Relaxed structures: C2/c BiVO4(010) on R-3m GeSb2Te4(0001)

3 cells of BiVO4(010) on 5 of GeSb2Te4(0001), with [102] along [10-10]; the film is strained by +2.0% and −1.8% in the plane and +0.1% along its normal. The learned potential PET-MAD placed the film on the substrate, for up to three pairs of terminations. DFT then relaxed up to 6 Å on each side of the interface, with the rest of the substrate held and the rest of the film rigid, and the same atoms of each slab alone.

The interface (24 Bi, 10 Ge, 96 O, 20 Sb, 40 Te and 24 V atoms), relaxed in r2SCAN+rVV10:
214
Lattice="0 7.3783 0 -10.6496 -3.6891 0 0 0 64" pbc="T T F"
Te -10.648 -1.229 7.505
Te -6.388 -1.229 7.505
Te -8.518 2.46 7.505
Te -4.258 2.46 7.505
Te -2.128 6.149 7.505
Sb -8.514 -2.457 9.204
Sb -10.644 1.232 9.204
Sb -6.384 1.232 9.204
Sb -2.124 1.232 9.204
Sb -4.254 4.921 9.204
Te -10.648 -3.687 11.214
Te -8.518 0.002 11.214
Te -4.259 0.002 11.214
Te -6.389 3.692 11.214
Te -2.129 3.692 11.214
Ge -6.39 -1.23 12.871
Ge -8.52 2.459 12.871
Ge -4.26 2.459 12.871
Ge 0 2.459 12.871
Ge -2.13 6.149 12.871
Te -8.52 -2.459 14.56
Te -6.39 1.23 14.56
Te -2.13 1.23 14.56
Te -4.26 4.919 14.56
Te 0 4.919 14.56
Sb -8.52 0 16.568
Sb -4.26 0 16.568
Sb 0 0 16.568
Sb -6.39 3.689 16.568
Sb -2.13 3.689 16.568
Te -6.39 -1.23 18.268
Te -8.52 2.459 18.268
Te -4.26 2.459 18.268
Te 0 2.459 18.268
Te -2.13 6.149 18.268
Te -8.52 -2.459 21.224
Te -6.39 1.23 21.224
Te -2.13 1.23 21.224
Te -4.26 4.919 21.224
Te 0 4.919 21.224
Sb -8.52 0 22.924
Sb -4.26 0 22.924
Sb 0 0 22.924
Sb -6.39 3.689 22.924
Sb -2.13 3.689 22.924
Te -6.39 -1.23 24.932
Te -8.52 2.459 24.932
Te -4.26 2.459 24.932
Te 0 2.459 24.932
Te -2.13 6.149 24.932
Ge -8.52 -2.459 26.621
Ge -6.39 1.23 26.621
Ge -2.13 1.23 26.621
Ge -4.26 4.919 26.621
Ge 0 4.919 26.621
Te -8.539 0.033 28.309
Te -4.249 -0.006 28.269
Te -0.016 0.014 28.316
Te -6.39 3.687 28.296
Te -2.119 3.7 28.27
Sb -6.388 -1.213 30.311
Sb -8.52 2.478 30.296
Sb -4.282 2.489 30.26
Sb -2.126 6.185 30.293
Sb -0.004 2.49 30.359
Te -6.364 1.265 31.944
Te -8.5 -2.373 32.015
Te -2.136 1.216 32.012
Te -4.32 4.892 31.975
Te 0.001 4.959 32.014
O -2.849 3.416 34.548
O -3.757 -0.769 34.565
O -6.423 -0.369 34.578
O -0.221 2.804 34.558
O -7.307 2.897 34.553
O -9.952 3.428 34.562
Bi -8.633 -0.56 35.513
V -5.08 -0.548 35.542
Bi -1.524 -0.519 35.499
V -1.53 3.138 35.519
V -8.626 3.159 35.527
Bi -5.076 3.162 35.528
O -1.177 4.705 36.339
O -8.293 -2.651 36.364
O -4.795 1.018 36.378
O -8.938 1.615 36.387
O -1.878 1.587 36.38
O -5.357 5.282 36.416
O -10.053 -0.881 37.322
O -2.933 -0.878 37.318
O -7.236 -0.204 37.321
O -6.492 2.83 37.322
O -3.663 3.48 37.319
O -0.123 7.192 37.317
V -10.419 -2.377 38.188
Bi -6.861 -2.375 38.227
Bi -10.412 1.314 38.195
V -6.869 1.313 38.166
Bi -3.312 1.307 38.214
V -3.321 5.002 38.173
O -5.551 0.919 39.145
O -8.19 1.707 39.143
O -1.991 4.609 39.138
O -9.088 -2.769 39.154
O -1.102 1.703 39.155
O -4.64 5.394 39.156
O -7.295 -0.918 40.261
O -9.988 -0.151 40.262
O -2.888 -0.151 40.262
O -3.745 2.771 40.261
O -6.438 3.538 40.262
O -0.196 6.46 40.261
V -8.643 -0.536 41.229
Bi -5.094 -0.537 41.216
Bi -8.644 3.152 41.216
V -5.093 3.154 41.229
Bi -1.545 3.152 41.216
V -1.543 6.843 41.229
O -9.025 -1.993 42.117
O -8.257 0.922 42.118
O -1.157 0.922 42.118
O -5.476 1.696 42.117
O -4.707 4.611 42.118
O -1.926 5.386 42.117
O -6.484 -0.924 43.133
O -3.703 -0.149 43.136
O -10.034 2.765 43.133
O -2.935 2.765 43.133
O -7.252 3.54 43.136
O -0.153 3.54 43.136
Bi -10.421 -2.374 44.036
V -6.87 -2.379 44.024
V -10.419 1.31 44.024
Bi -6.871 1.315 44.036
V -3.32 1.31 44.024
Bi -3.321 5.005 44.036
O -8.216 -1.991 44.989
O -9.073 0.926 44.99
O -1.973 0.926 44.99
O -4.666 1.698 44.989
O -5.523 4.615 44.99
O -1.116 5.387 44.989
O -3.745 -0.918 46.051
O -6.438 -0.151 46.052
O -7.295 2.771 46.051
O -0.196 2.771 46.051
O -9.988 3.538 46.052
O -2.888 3.538 46.052
Bi -8.644 -0.537 47.006
V -5.093 -0.536 47.019
V -8.643 3.154 47.019
Bi -5.094 3.152 47.006
V -1.543 3.154 47.019
Bi -1.545 6.841 47.006
O -8.257 -2.767 47.908
O -4.707 0.922 47.908
O -9.025 1.696 47.907
O -1.926 1.696 47.907
O -1.157 4.611 47.908
O -5.476 5.386 47.907
O -10.034 -0.924 48.923
O -2.935 -0.924 48.923
O -7.252 -0.149 48.925
O -6.484 2.765 48.923
O -3.703 3.54 48.925
O -0.153 7.229 48.925
V -10.419 -2.379 49.813
Bi -6.871 -2.374 49.826
Bi -10.421 1.315 49.826
V -6.87 1.31 49.813
Bi -3.321 1.315 49.826
V -3.32 4.999 49.813
O -9.073 -2.763 50.779
O -5.523 0.926 50.779
O -8.216 1.698 50.779
O -1.116 1.698 50.779
O -1.973 4.615 50.779
O -4.666 5.387 50.779
O -7.314 -0.93 51.881
O -9.971 -0.138 51.885
O -2.871 -0.138 51.885
O -3.764 2.759 51.881
O -6.421 3.551 51.885
O -0.214 6.448 51.881
Bi -5.093 -0.534 52.831
Bi -8.643 3.155 52.831
Bi -1.543 3.155 52.831
V -8.643 -0.538 52.85
V -5.093 3.151 52.85
V -1.543 6.84 52.85
O -9.013 -2.037 53.707
O -8.272 0.965 53.712
O -1.172 0.965 53.712
O -5.463 1.652 53.707
O -4.722 4.654 53.712
O -1.913 5.341 53.707
O -6.55 -0.837 54.669
O -3.647 -0.243 54.676
O -10.1 2.852 54.669
O -3 2.853 54.669
O -7.197 3.446 54.676
O -0.098 3.446 54.676
Bi -10.432 -2.388 55.514
V -10.419 1.306 55.542
Bi -6.882 1.301 55.514
V -3.319 1.306 55.542
V -6.869 4.995 55.542
Bi -3.332 4.99 55.514
O -8.184 -2.118 56.509
O -9.083 1.045 56.496
O -1.983 1.045 56.496
O -4.634 1.572 56.509
O -5.533 4.734 56.496
O -1.084 5.261 56.509

The strained slab of C2/c BiVO4(010) alone (24 Bi, 96 O and 24 V atoms), relaxed in r2SCAN+rVV10:
144
Lattice="0 7.3783 0 -10.6496 -3.6891 0 0 0 35.84" pbc="T T F"
O -6.414 -0.245 6.939
O -9.965 3.445 6.939
O -2.865 3.443 6.939
O -3.758 -0.768 6.959
O -7.308 2.921 6.959
O -0.208 2.922 6.959
Bi -8.671 -0.531 7.933
V -5.104 -0.522 7.902
Bi -1.571 -0.531 7.933
V -8.654 3.167 7.902
Bi -5.121 3.158 7.933
V -1.554 3.167 7.902
O -8.348 -2.67 8.794
O -4.798 1.019 8.793
O -8.99 1.606 8.755
O -1.889 1.606 8.755
O -1.249 4.708 8.794
O -5.439 5.295 8.755
O -10.053 -0.862 9.726
O -2.954 -0.862 9.726
O -7.256 -0.187 9.736
O -6.504 2.827 9.726
O -3.707 3.502 9.736
O -0.156 7.191 9.736
V -10.418 -2.374 10.584
Bi -6.876 -2.37 10.606
Bi -10.426 1.319 10.606
V -6.868 1.316 10.584
Bi -3.326 1.319 10.607
V -3.318 5.005 10.584
O -8.194 1.717 11.549
O -1.094 1.717 11.549
O -4.644 5.407 11.549
O -9.094 -2.765 11.558
O -5.544 0.924 11.558
O -1.995 4.614 11.558
O -7.297 -0.906 12.666
O -9.99 -0.139 12.667
O -2.89 -0.139 12.667
O -3.747 2.783 12.666
O -6.44 3.55 12.667
O -0.198 6.472 12.666
V -8.645 -0.524 13.634
Bi -5.096 -0.525 13.621
V -1.545 -0.524 13.634
Bi -8.646 3.164 13.621
V -5.095 3.165 13.634
Bi -1.547 3.164 13.621
O -9.027 -1.981 14.523
O -8.259 0.933 14.524
O -1.159 0.933 14.524
O -5.478 1.708 14.523
O -4.709 4.622 14.524
O -1.928 5.397 14.523
O -6.486 -0.912 15.538
O -3.705 -0.137 15.541
O -10.036 2.777 15.538
O -2.937 2.777 15.538
O -7.254 3.552 15.541
O -0.155 3.552 15.541
Bi -10.423 -2.362 16.441
V -6.872 -2.367 16.429
V -10.421 1.322 16.429
Bi -6.873 1.327 16.441
V -3.322 1.322 16.429
Bi -3.323 5.016 16.441
O -8.218 -1.979 17.395
O -9.075 0.937 17.395
O -1.975 0.937 17.395
O -4.668 1.71 17.395
O -5.525 4.627 17.395
O -1.118 5.399 17.395
O -3.747 -0.906 18.456
O -6.44 -0.139 18.457
O -7.297 2.783 18.456
O -0.198 2.783 18.456
O -9.99 3.55 18.457
O -2.89 3.55 18.457
Bi -8.646 -0.525 19.411
V -5.095 -0.524 19.424
Bi -1.547 -0.525 19.411
V -8.645 3.165 19.424
Bi -5.096 3.164 19.411
V -1.545 3.165 19.424
O -8.259 -2.756 20.313
O -4.709 0.933 20.313
O -9.027 1.708 20.312
O -1.928 1.708 20.312
O -1.159 4.622 20.313
O -5.478 5.397 20.312
O -10.036 -0.912 21.328
O -2.937 -0.912 21.328
O -7.254 -0.137 21.33
O -6.486 2.777 21.328
O -3.705 3.552 21.33
O -0.155 7.241 21.33
V -10.421 -2.367 22.219
Bi -6.873 -2.362 22.231
Bi -10.423 1.327 22.231
V -6.872 1.322 22.219
Bi -3.323 1.327 22.231
V -3.322 5.011 22.219
O -9.075 -2.752 23.185
O -5.525 0.937 23.185
O -8.218 1.71 23.184
O -1.118 1.71 23.184
O -1.975 4.626 23.185
O -4.668 5.399 23.184
O -7.316 -0.919 24.286
O -9.973 -0.127 24.29
O -2.873 -0.127 24.29
O -3.766 2.771 24.286
O -6.423 3.562 24.29
O -0.216 6.46 24.286
Bi -5.095 -0.523 25.236
Bi -8.645 3.166 25.236
Bi -1.545 3.166 25.236
V -8.645 -0.527 25.255
V -1.545 -0.526 25.255
V -5.095 3.163 25.255
O -9.015 -2.026 26.112
O -8.274 0.976 26.117
O -1.174 0.976 26.117
O -5.465 1.664 26.112
O -4.724 4.665 26.117
O -1.915 5.353 26.112
O -6.552 -0.825 27.074
O -3.649 -0.232 27.081
O -10.101 2.864 27.074
O -3.002 2.864 27.074
O -7.199 3.457 27.081
O -0.1 3.457 27.081
Bi -10.434 -2.376 27.919
V -6.871 -2.371 27.948
V -10.421 1.318 27.948
Bi -6.884 1.313 27.919
V -3.321 1.318 27.948
Bi -3.334 5.002 27.919
O -8.186 -2.106 28.914
O -9.085 1.057 28.901
O -1.985 1.057 28.901
O -4.636 1.583 28.914
O -5.535 4.746 28.901
O -1.086 5.272 28.914

The interface (24 Bi, 10 Ge, 96 O, 20 Sb, 40 Te and 24 V atoms), relaxed in r2SCAN+rVV10:
214
Lattice="0 7.3783 0 -10.6496 -3.6891 0 0 0 64" pbc="T T F"
Te -10.648 -1.229 7.35
Te -6.388 -1.229 7.35
Te -8.518 2.46 7.35
Te -4.258 2.46 7.35
Te -2.128 6.149 7.35
Sb -8.514 -2.457 9.049
Sb -10.644 1.232 9.049
Sb -6.384 1.232 9.049
Sb -2.124 1.232 9.049
Sb -4.254 4.921 9.049
Te -10.648 -3.687 11.059
Te -8.518 0.002 11.059
Te -4.259 0.002 11.059
Te -6.389 3.692 11.059
Te -2.129 3.692 11.059
Ge -6.39 -1.23 12.716
Ge -8.52 2.459 12.716
Ge -4.26 2.459 12.716
Ge 0 2.459 12.716
Ge -2.13 6.149 12.716
Te -8.52 -2.459 14.405
Te -6.39 1.23 14.405
Te -2.13 1.23 14.405
Te -4.26 4.919 14.405
Te 0 4.919 14.405
Sb -8.52 0 16.413
Sb -4.26 0 16.413
Sb 0 0 16.413
Sb -6.39 3.689 16.413
Sb -2.13 3.689 16.413
Te -6.39 -1.23 18.113
Te -8.52 2.459 18.113
Te -4.26 2.459 18.113
Te 0 2.459 18.113
Te -2.13 6.149 18.113
Te -8.52 -2.459 21.069
Te -6.39 1.23 21.069
Te -2.13 1.23 21.069
Te -4.26 4.919 21.069
Te 0 4.919 21.069
Sb -8.52 0 22.768
Sb -4.26 0 22.768
Sb 0 0 22.768
Sb -6.39 3.689 22.768
Sb -2.13 3.689 22.768
Te -6.39 -1.23 24.777
Te -8.52 2.459 24.777
Te -4.26 2.459 24.777
Te 0 2.459 24.777
Te -2.13 6.149 24.777
Ge -8.52 -2.459 26.466
Ge -6.39 1.23 26.466
Ge -2.13 1.23 26.466
Ge -4.26 4.919 26.466
Ge 0 4.919 26.466
Te -8.495 0.027 28.148
Te -4.29 0.031 28.148
Te -2.154 3.689 28.12
Te 0 7.372 28.122
Te -6.376 3.727 28.167
Sb -8.544 2.484 30.147
Sb -0.003 2.469 30.132
Sb -2.119 6.174 30.118
Sb -6.403 -1.204 30.213
Sb -4.239 2.491 30.162
Te -2.069 1.224 31.819
Te -0.029 4.931 31.769
Te -8.586 -2.403 31.872
Te -6.406 1.297 31.873
Te -4.236 4.956 31.88
O -6.371 -0.936 34.415
O -9.926 2.777 34.459
O -2.852 2.829 34.468
O -3.507 0.178 34.625
O -7.014 3.801 34.617
O -10.577 0.142 34.659
V -6.751 -2.113 35.468
Bi -10.341 -1.918 35.506
V -10.303 1.597 35.518
V -3.217 1.619 35.499
Bi -6.793 1.766 35.496
Bi -3.264 5.484 35.491
O -8.257 -1.597 36.295
O -4.727 2.098 36.331
O -1.166 5.788 36.33
O -1.751 1.314 36.448
O -5.287 5 36.434
O -8.841 1.316 36.474
O -3.565 -0.589 37.335
O -7.11 3.108 37.333
O -0.006 3.086 37.336
O -6.357 0.181 37.379
O -9.909 3.882 37.366
O -2.81 3.875 37.366
Bi -8.506 -0.203 38.281
V -4.974 -0.213 38.309
Bi -1.41 -0.199 38.273
V -8.524 3.472 38.298
Bi -4.958 3.492 38.28
V -1.426 3.473 38.296
O -8.119 -2.501 39.188
O -5.331 -1.621 39.225
O -4.568 1.199 39.192
O -8.881 2.066 39.22
O -1.785 2.073 39.221
O -1.018 4.88 39.182
O -9.896 -0.602 40.259
O -2.796 -0.602 40.259
O -7.114 0.174 40.262
O -0.014 0.174 40.262
O -6.346 3.088 40.259
O -3.564 3.863 40.262
V -10.281 -2.056 41.15
Bi -6.732 -2.051 41.163
Bi -10.282 1.638 41.163
V -6.731 1.633 41.15
Bi -3.182 1.638 41.163
V -3.181 5.322 41.15
O -8.934 -2.441 42.116
O -5.384 1.248 42.116
O -8.078 2.021 42.116
O -0.978 2.021 42.116
O -1.834 4.937 42.116
O -4.528 5.71 42.116
O -7.157 -0.595 43.177
O -9.849 0.172 43.178
O -2.749 0.172 43.178
O -3.607 3.094 43.177
O -6.299 3.861 43.178
O -0.057 6.783 43.177
V -8.504 -0.213 44.145
Bi -4.956 -0.215 44.133
V -1.404 -0.213 44.145
Bi -8.506 3.475 44.133
V -4.954 3.476 44.145
Bi -1.406 3.475 44.133
O -8.887 -1.67 45.034
O -8.118 1.244 45.035
O -1.019 1.244 45.035
O -5.337 2.019 45.034
O -4.568 4.933 45.035
O -1.787 5.708 45.034
O -6.346 -0.602 46.049
O -9.896 3.088 46.049
O -2.796 3.088 46.049
O -3.564 0.174 46.052
O -7.114 3.863 46.052
O -0.014 3.863 46.052
V -6.731 -2.056 46.94
V -10.281 1.633 46.94
V -3.181 1.633 46.94
Bi -10.282 -2.051 46.952
Bi -6.732 1.638 46.952
Bi -3.182 5.327 46.952
O -8.078 -1.668 47.906
O -8.934 1.248 47.906
O -1.834 1.248 47.906
O -4.528 2.021 47.906
O -5.384 4.937 47.906
O -0.978 5.71 47.906
O -3.607 -0.595 48.967
O -6.299 0.172 48.968
O -7.157 3.094 48.967
O -0.057 3.094 48.967
O -9.849 3.861 48.968
O -2.749 3.861 48.968
Bi -8.506 -0.214 49.922
V -4.954 -0.213 49.935
Bi -1.406 -0.215 49.922
V -8.504 3.476 49.935
Bi -4.956 3.475 49.922
V -1.404 3.476 49.935
O -8.118 -2.445 50.825
O -5.337 -1.67 50.824
O -4.568 1.244 50.825
O -8.887 2.019 50.824
O -1.787 2.019 50.824
O -1.019 4.933 50.825
O -9.896 -0.651 51.858
O -2.797 -0.651 51.858
O -7.117 0.232 51.893
O -0.017 0.232 51.893
O -6.347 3.038 51.858
O -3.567 3.921 51.893
V -10.258 -2.053 52.779
Bi -6.728 -2.072 52.819
Bi -10.278 1.617 52.819
V -6.708 1.636 52.779
Bi -3.179 1.617 52.819
V -3.158 5.326 52.779
O -8.878 -2.464 53.708
O -5.329 1.225 53.708
O -8.127 2.021 53.743
O -1.027 2.022 53.743
O -1.779 4.914 53.708
O -4.577 5.711 53.743
O -9.929 0.093 54.627
O -2.829 0.093 54.627
O -6.379 3.782 54.627
O -6.968 -0.686 54.78
O -10.518 3.003 54.78
O -3.418 3.003 54.78
Bi -4.882 -0.38 55.572
V -8.482 -0.191 55.611
V -1.382 -0.192 55.611
Bi -8.431 3.309 55.572
Bi -1.332 3.309 55.572
V -4.932 3.498 55.611
O -8.218 1.27 56.457
O -1.118 1.27 56.457
O -4.668 4.959 56.457
O -8.864 -1.377 56.648
O -5.314 2.312 56.648
O -1.764 6.002 56.648

The strained slab of C2/c BiVO4(010) alone (24 Bi, 96 O and 24 V atoms), relaxed in r2SCAN+rVV10:
144
Lattice="0 7.3783 0 -10.6496 -3.6891 0 0 0 35.84" pbc="T T F"
O -10.643 0.501 6.819
O -3.544 0.502 6.819
O -7.093 4.189 6.819
O -6.433 -0.547 7.009
O -9.983 3.142 7.008
O -2.883 3.143 7.009
Bi -10.198 -2.206 7.892
V -6.702 -2.008 7.855
Bi -6.648 1.483 7.892
V -10.252 1.681 7.855
V -3.152 1.682 7.855
Bi -3.098 5.173 7.893
O -8.737 1.176 8.683
O -1.637 1.175 8.682
O -5.187 4.865 8.683
O -8.155 -1.726 8.842
O -4.605 1.964 8.842
O -1.056 5.652 8.841
O -6.348 0.196 9.716
O -9.898 3.885 9.716
O -2.798 3.885 9.716
O -10.646 -0.601 9.752
O -3.547 -0.6 9.753
O -7.096 3.089 9.752
Bi -8.5 -0.206 10.646
Bi -1.4 -0.206 10.646
Bi -4.95 3.483 10.646
V -4.927 -0.184 10.681
V -8.477 3.505 10.68
V -1.377 3.505 10.68
O -8.117 -2.471 11.601
O -5.339 -1.587 11.566
O -4.567 1.218 11.601
O -8.889 2.102 11.566
O -1.789 2.102 11.566
O -1.017 4.907 11.601
O -9.891 -0.576 12.64
O -2.791 -0.576 12.64
O -7.109 0.199 12.642
O -0.009 0.199 12.642
O -6.341 3.113 12.64
O -3.559 3.888 12.642
V -10.276 -2.031 13.531
Bi -6.728 -2.026 13.543
Bi -10.278 1.663 13.543
V -6.726 1.658 13.531
Bi -3.178 1.663 13.543
V -3.177 5.347 13.531
O -8.929 -2.416 14.497
O -5.38 1.274 14.497
O -8.073 2.046 14.496
O -0.973 2.046 14.496
O -1.83 4.963 14.497
O -4.523 5.735 14.496
O -7.152 -0.57 15.558
O -9.844 0.197 15.559
O -2.745 0.197 15.559
O -3.602 3.119 15.558
O -6.295 3.886 15.559
O -0.052 6.808 15.558
V -8.5 -0.188 16.526
Bi -4.951 -0.189 16.513
V -1.4 -0.188 16.526
Bi -8.501 3.5 16.513
V -4.95 3.501 16.526
Bi -1.401 3.5 16.513
O -8.882 -1.645 17.414
O -8.114 1.269 17.415
O -1.014 1.269 17.415
O -5.333 2.044 17.414
O -4.564 4.958 17.415
O -1.783 5.733 17.414
O -6.341 -0.576 18.43
O -3.559 0.199 18.432
O -9.891 3.113 18.43
O -2.791 3.113 18.43
O -7.109 3.888 18.432
O -0.009 3.888 18.432
Bi -10.278 -2.026 19.333
V -6.726 -2.031 19.32
V -10.276 1.658 19.32
Bi -6.728 1.663 19.333
V -3.177 1.658 19.32
Bi -3.178 5.352 19.333
O -8.073 -1.643 20.286
O -8.929 1.274 20.286
O -1.83 1.273 20.286
O -4.523 2.046 20.286
O -5.38 4.963 20.286
O -0.973 5.735 20.286
O -3.602 -0.57 21.348
O -6.295 0.197 21.349
O -7.152 3.119 21.348
O -0.052 3.119 21.348
O -9.844 3.886 21.349
O -2.745 3.886 21.349
Bi -8.501 -0.189 22.303
V -4.95 -0.188 22.316
Bi -1.401 -0.189 22.303
V -8.5 3.501 22.316
Bi -4.951 3.5 22.303
V -1.4 3.501 22.316
O -8.114 -2.42 23.205
O -5.333 -1.645 23.204
O -4.564 1.269 23.205
O -8.882 2.044 23.204
O -1.783 2.044 23.204
O -1.014 4.958 23.205
O -9.892 -0.626 24.238
O -2.792 -0.626 24.238
O -6.342 3.063 24.238
O -7.112 0.257 24.273
O -0.013 0.257 24.273
O -3.562 3.946 24.273
V -10.253 -2.027 25.159
Bi -6.724 -2.047 25.199
Bi -10.274 1.643 25.199
Bi -3.174 1.643 25.199
V -6.704 1.662 25.159
V -3.154 5.351 25.159
O -8.874 -2.439 26.088
O -5.324 1.25 26.088
O -8.122 2.047 26.123
O -1.023 2.047 26.123
O -1.774 4.939 26.088
O -4.573 5.736 26.123
O -9.925 0.118 27.007
O -2.825 0.118 27.007
O -6.375 3.807 27.007
O -6.964 -0.661 27.16
O -10.513 3.029 27.16
O -3.414 3.029 27.16
Bi -4.877 -0.355 27.952
V -8.477 -0.166 27.991
V -1.378 -0.166 27.991
Bi -8.427 3.334 27.952
Bi -1.327 3.334 27.952
V -4.928 3.523 27.991
O -8.213 1.295 28.838
O -1.113 1.295 28.838
O -4.663 4.984 28.838
O -8.859 -1.352 29.029
O -5.309 2.338 29.029
O -1.759 6.027 29.029
